Relaxed point defects in LaMg6Ga2 (P4/mmm)

Each is one defect in a periodic cell, named by the atoms that it adds and removes. Nearby atoms may have rearranged, and its site needn't be the most stable one. Unless it was free, the lattice is the bulk crystal's, which may come from another functional.

One interstitial Si atom (Ga16La8Mg48Si), relaxed in r2SCAN with the lattice free:
73
Lattice="-8.9686 -8.9571 0 0 8.9571 -10.3724 17.9373 17.9143 -20.7448" pbc="T T T"
Ga 11.255 20.151 -29.881
Ga 15.687 24.62 -29.885
Mg 8.971 15.65 -28.272
Mg 13.492 20.151 -28.262
Mg 11.209 17.895 -28.242
Mg 15.704 22.388 -28.242
Mg 4.522 13.472 -25.936
Mg 8.971 17.611 -25.936
Mg 11.499 20.151 -25.936
Mg 6.736 13.431 -23.631
Mg 8.971 15.65 -23.6
Mg 11.209 17.895 -23.63
Mg 13.492 20.151 -23.611
Ga 2.286 11.193 -21.992
Ga 6.742 11.193 -21.985
Ga 6.719 15.663 -21.988
Ga 11.223 15.663 -21.988
La 4.486 8.965 -20.75
La 4.486 13.422 -20.75
La 8.971 13.453 -20.771
La 8.971 17.89 -20.729
Ga 6.687 11.193 -19.508
Ga 11.223 15.681 -19.512
Mg 8.971 11.193 -18.099
Mg 0.002 6.737 -17.9
Mg 4.486 6.715 -17.88
Mg 6.733 8.938 -17.87
Mg 2.237 8.956 -17.869
Mg 4.449 11.193 -17.889
Mg 6.733 13.449 -17.87
Mg 11.209 13.449 -17.87
Mg 0.002 4.776 -15.564
Mg 2.287 6.741 -15.564
Mg 6.686 6.689 -15.564
Mg 0.002 8.947 -15.564
Mg 4.451 8.915 -15.564
Mg 2.247 11.193 -15.564
Mg 6.443 11.193 -15.564
Si 8.971 11.193 -15.564
Mg -2.236 4.492 -13.258
Mg 2.24 4.492 -13.258
Mg 6.733 8.938 -13.258
Mg 2.237 8.956 -13.258
Mg 0.002 6.737 -13.228
Mg 4.486 6.715 -13.248
Mg 4.449 11.193 -13.239
Mg 8.971 11.193 -13.029
Ga -2.282 2.236 -11.62
Ga 2.254 6.724 -11.616
La -4.482 0.008 -10.378
La -4.482 4.465 -10.378
La 0.002 4.496 -10.357
La 0.002 8.933 -10.399
Ga -2.227 2.236 -9.142
Ga 2.231 2.236 -9.142
Ga 2.254 6.706 -9.14
Ga 6.719 6.724 -9.14
Mg -4.482 -2.242 -7.508
Mg -2.233 -0.001 -7.497
Mg 0.002 2.236 -7.488
Mg 2.237 4.474 -7.497
Mg -4.518 -4.443 -5.192
Mg -6.681 -2.268 -5.192
Mg -2.283 -2.216 -5.192
Mg -4.447 -0.042 -5.192
Mg -2.243 2.236 -5.192
Mg 0.002 4.482 -5.192
Mg -6.731 -4.483 -2.886
Mg -4.482 -2.242 -2.875
Mg -2.233 -0.001 -2.886
Mg 0.002 2.236 -2.895
Ga -6.737 -6.721 -1.241
Ga -2.25 -2.234 -1.243
